Relaxed crystal structures

Ba3PdIn2 (C2/c), relaxed in r2SCAN:
{"group": "C2/c", "cell": {"a": 11.308, "b": 11.553, "c": 7.345, "beta": 107.81}, "sites": [["Ba", "4e", 0, 0.0834, 0.25], ["Ba", "8f", 0.1563, 0.3856, 0.0556], ["Pd", "4e", 0, 0.8005, 0.25], ["In", "8f", 0.164, 0.3004, 0.5827]]}

Ti3Re2Pd (P4/mmm), relaxed in r2SCAN:
{"group": "P4/mmm", "cell": {"a": 3.13, "c": 9.317}, "sites": [["Ti", "1a", 0, 0, 0], ["Ti", "2g", 0, 0, 0.3222], ["Re", "2h", 0.5, 0.5, 0.1694], ["Pd", "1d", 0.5, 0.5, 0.5]]}

Pr2PdSi3 (P6/mmm), relaxed in r2SCAN:
{"group": "P6/mmm", "cell": {"a": 8.266, "c": 4.329}, "sites": [["Pr", "1a", 0, 0, 0], ["Pr", "3f", 0.5, 0, 0], ["Pd", "2d", "1/3", "2/3", 0.5], ["Si", "6m", 0.1661, 0.3322, 0.5]]}

Hf2PdSb3 (P-4m2), relaxed in PBEsol:
{"group": "P-4m2", "cell": {"a": 3.904, "c": 8.461}, "sites": [["Hf", "2g", 0, 0.5, 0.261], ["Pd", "1a", 0, 0, 0], ["Sb", "1b", 0.5, 0.5, 0], ["Sb", "2g", 0, 0.5, 0.6205]]}

Zr2PdSb3 (P-4m2), relaxed in r2SCAN:
{"group": "P-4m2", "cell": {"a": 3.949, "c": 8.665}, "sites": [["Zr", "2g", 0, 0.5, 0.2622], ["Pd", "1a", 0, 0, 0], ["Sb", "1b", 0.5, 0.5, 0], ["Sb", "2g", 0, 0.5, 0.6196]]}

Lu2PdSi3 (Pmm2), relaxed in r2SCAN:
{"group": "Pmm2", "cell": {"a": 3.852, "b": 4.142, "c": 6.903}, "sites": [["Lu", "1a", 0, 0, 0], ["Lu", "1b", 0, 0.5, 0.4866], ["Pd", "1c", 0.5, 0, 0.6621], ["Si", "1c", 0.5, 0, 0.3251], ["Si", "1d", 0.5, 0.5, 0.159], ["Si", "1d", 0.5, 0.5, 0.8239]]}

Nd2PdGe3 (Pmm2), relaxed in r2SCAN:
{"group": "Pmm2", "cell": {"a": 4.171, "b": 4.378, "c": 7.28}, "sites": [["Nd", "1a", 0, 0, 0], ["Nd", "1b", 0, 0.5, 0.4949], ["Pd", "1c", 0.5, 0, 0.6694], ["Ge", "1c", 0.5, 0, 0.3349], ["Ge", "1d", 0.5, 0.5, 0.1632], ["Ge", "1d", 0.5, 0.5, 0.8226]]}

Sr2PdSi3 (P6/mmm), relaxed in r2SCAN:
{"group": "P6/mmm", "cell": {"a": 8.354, "c": 4.578}, "sites": [["Sr", "1a", 0, 0, 0], ["Sr", "3f", 0.5, 0, 0], ["Pd", "2d", "1/3", "2/3", 0.5], ["Si", "6m", 0.1651, 0.3302, 0.5]]}

Sm2PdGa3 (Cm), relaxed in r2SCAN:
{"group": "Cm", "cell": {"a": 10.426, "b": 4.459, "c": 7.322, "beta": 133.04}, "sites": [["Sm", "2a", 0, 0, 0], ["Sm", "2a", 0.0837, 0, 0.5914], ["Pd", "2a", 0.3748, 0, 0.578], ["Ga", "2a", 0.3779, 0, 0.1937], ["Ga", "2a", 0.6999, 0, 0.0019], ["Ga", "2a", 0.7054, 0, 0.4045]]}

Ca3PdZn2 (Pnma), relaxed in r2SCAN:
{"group": "Pnma", "cell": {"a": 12.041, "b": 4.314, "c": 12.014}, "sites": [["Ca", "4c", 0.0526, 0.25, 0.1244], ["Ca", "4c", 0.2189, 0.25, 0.7968], ["Ca", "4c", 0.3841, 0.25, 0.0547], ["Pd", "4c", 0.1239, 0.25, 0.3708], ["Zn", "4c", 0.2995, 0.25, 0.4942], ["Zn", "4c", 0.4774, 0.25, 0.8116]]}
